Relaxed surfaces of HfNbC2 (P4/mmm)

Miller indices refer to the conventional cell with roughly a = 3.2 Å, c = 4.6 Å. A slab's termination, or an adsorbate's site, needn't be the most stable one. Unless it was free, the lattice is the bulk crystal's, which may come from another functional.

A (110) slab (8 C, 4 Hf and 4 Nb atoms), relaxed in RPBE:
16
Lattice="4.5766 0 0 0 4.59 0 0 0 21.8851" pbc="T T F"
C 2.288 0 7.501
C 0 2.295 7.478
Hf 0 0 7.55
Nb 2.288 2.295 7.673
C 0 0 9.756
Nb 2.288 0 9.848
Hf 0 2.295 9.826
C 2.288 2.295 9.752
Nb 2.288 2.295 12.037
Hf 0 0 12.059
C 2.288 0 12.134
C 0 2.295 12.129
Nb 2.288 0 14.212
Hf 0 2.295 14.335
C 0 0 14.407
C 2.288 2.295 14.384

A (110) slab with H added as an adsorbate (16 C, 1 H, 8 Hf and 8 Nb atoms), relaxed in RPBE with the first 16 atoms held:
33
Lattice="4.5766 4.59 0 -4.5766 4.59 0 0 0 21.8851" pbc="T T F"
C 0 2.295 6.228
C 0 6.885 6.228
Hf 0 0 6.3
C -2.288 4.59 6.251
Hf 0 4.59 6.3
C 2.288 4.59 6.251
Nb -2.288 2.295 6.423
Nb 2.288 2.295 6.423
C 0 0 8.506
C -2.288 2.295 8.502
C 2.288 2.295 8.502
C 0 4.59 8.506
Hf 0 2.295 8.576
Nb -2.288 4.59 8.598
Nb 2.288 4.59 8.598
Hf 0 6.885 8.576
Hf 0 -0.001 10.817
Nb -2.287 2.295 10.781
Nb 2.287 2.295 10.78
Hf 0 4.59 10.784
C 0 2.285 10.883
C -2.284 4.59 10.882
C 2.285 4.59 10.882
C 0 6.894 10.882
Nb -2.213 4.59 12.946
Nb 2.213 4.59 12.946
C -2.288 2.296 13.138
Hf 0 2.311 13.055
C 2.289 2.296 13.138
Hf 0 6.869 13.053
C 0 0 13.226
C 0 4.59 13.159
H 0.003 9.144 14.351

A (110) slab with N added as an adsorbate (16 C, 8 Hf, 1 N and 8 Nb atoms), relaxed in RPBE with the first 16 atoms held:
33
Lattice="4.5766 4.59 0 -4.5766 4.59 0 0 0 21.8851" pbc="T T F"
C 0 2.295 6.228
C 0 6.885 6.228
Hf 0 0 6.3
C -2.288 4.59 6.251
Hf 0 4.59 6.3
C 2.288 4.59 6.251
Nb -2.288 2.295 6.423
Nb 2.288 2.295 6.423
C 0 0 8.506
C -2.288 2.295 8.502
C 2.288 2.295 8.502
C 0 4.59 8.506
Hf 0 2.295 8.576
Nb -2.288 4.59 8.598
Nb 2.288 4.59 8.598
Hf 0 6.885 8.576
Nb -2.297 2.318 10.824
Hf 0.001 4.599 10.789
Nb -2.268 6.867 10.771
Hf 0.004 9.174 10.829
C 0.002 2.294 10.873
C -2.278 4.599 10.866
C 2.287 4.591 10.855
C -0.006 6.885 10.865
Nb 2.224 4.598 12.92
Nb -2.239 4.628 13.008
Hf 0.003 2.34 13.065
C 2.321 6.805 13.072
C -2.289 6.863 13.141
Hf -0.002 6.866 13.117
C -0.024 4.588 13.167
C 4.506 4.597 13.265
N -3.914 4.097 14.279

A (110) slab with N added as an adsorbate (16 C, 8 Hf, 1 N and 8 Nb atoms), relaxed in RPBE with the first 16 atoms held:
33
Lattice="4.5766 4.59 0 -4.5766 4.59 0 0 0 21.8851" pbc="T T F"
C 0 2.295 6.228
C 0 6.885 6.228
Hf 0 0 6.3
C -2.288 4.59 6.251
Hf 0 4.59 6.3
C 2.288 4.59 6.251
Nb -2.288 2.295 6.423
Nb 2.288 2.295 6.423
C 0 0 8.506
C -2.288 2.295 8.502
C 2.288 2.295 8.502
C 0 4.59 8.506
Hf 0 2.295 8.576
Nb -2.288 4.59 8.598
Nb 2.288 4.59 8.598
Hf 0 6.885 8.576
Nb 2.278 2.294 10.706
Nb -2.287 2.294 10.763
Hf 0.01 4.592 10.831
Hf 4.568 4.594 10.833
C 0.003 2.293 10.877
C -2.284 4.603 10.871
C 2.296 4.593 10.879
C 0 6.891 10.871
Nb -2.251 4.582 12.973
Nb 2.307 4.692 13.016
Hf -0.021 2.294 13.126
C -0.045 4.625 13.099
Hf 0.053 6.894 13.084
C 4.524 4.577 13.159
C 2.288 6.862 13.151
C -2.305 6.645 13.689
N 1.814 3.026 14.403

A (110) slab with N added as an adsorbate (16 C, 8 Hf, 1 N and 8 Nb atoms), relaxed in RPBE with the first 16 atoms held:
33
Lattice="4.5766 4.59 0 -4.5766 4.59 0 0 0 21.8851" pbc="T T F"
C 0 2.295 6.228
C 0 6.885 6.228
Hf 0 0 6.3
C -2.288 4.59 6.251
Hf 0 4.59 6.3
C 2.288 4.59 6.251
Nb -2.288 2.295 6.423
Nb 2.288 2.295 6.423
C 0 0 8.506
C -2.288 2.295 8.502
C 2.288 2.295 8.502
C 0 4.59 8.506
Hf 0 2.295 8.576
Nb -2.288 4.59 8.598
Nb 2.288 4.59 8.598
Hf 0 6.885 8.576
Nb 2.288 2.302 10.759
Hf -4.562 4.595 10.812
Hf -0.015 4.595 10.812
Nb -2.288 2.314 10.888
C 0.008 2.291 10.881
C -2.288 4.604 10.876
C 2.288 4.589 10.864
C -0.008 6.881 10.881
Nb 2.288 4.473 12.911
Nb -2.288 4.632 13.012
Hf 0.017 2.292 13.111
C 0.039 4.596 13.139
C 4.538 4.596 13.139
C 2.288 6.825 13.069
Hf -0.017 6.882 13.111
C -2.288 6.832 13.162
N -2.288 2.818 14.272

A (110) slab (16 C, 8 Hf and 8 Nb atoms), relaxed in RPBE with the first 16 atoms held:
32
Lattice="4.5766 4.59 0 -4.5766 4.59 0 0 0 21.8851" pbc="T T F"
C 0 2.295 6.228
C 0 6.885 6.228
Hf 0 0 6.3
C -2.288 4.59 6.251
Hf 0 4.59 6.3
C 2.288 4.59 6.251
Nb -2.288 2.295 6.423
Nb 2.288 2.295 6.423
C 0 0 8.506
C -2.288 2.295 8.502
C 2.288 2.295 8.502
C 0 4.59 8.506
Hf 0 2.295 8.576
Nb -2.288 4.59 8.598
Nb 2.288 4.59 8.598
Hf 0 6.885 8.576
Hf 0 0 10.81
Nb -2.288 2.295 10.789
Nb 2.288 2.295 10.789
Hf 0 4.59 10.81
C 0 2.295 10.881
C -2.288 4.59 10.885
C 2.288 4.59 10.885
C 0 6.885 10.881
Nb -2.288 4.59 12.962
Nb 2.288 4.59 12.962
C -2.288 2.295 13.136
Hf 0 2.295 13.087
C 2.288 2.295 13.136
Hf 0 6.885 13.087
C 0 0 13.158
C 0 4.59 13.158
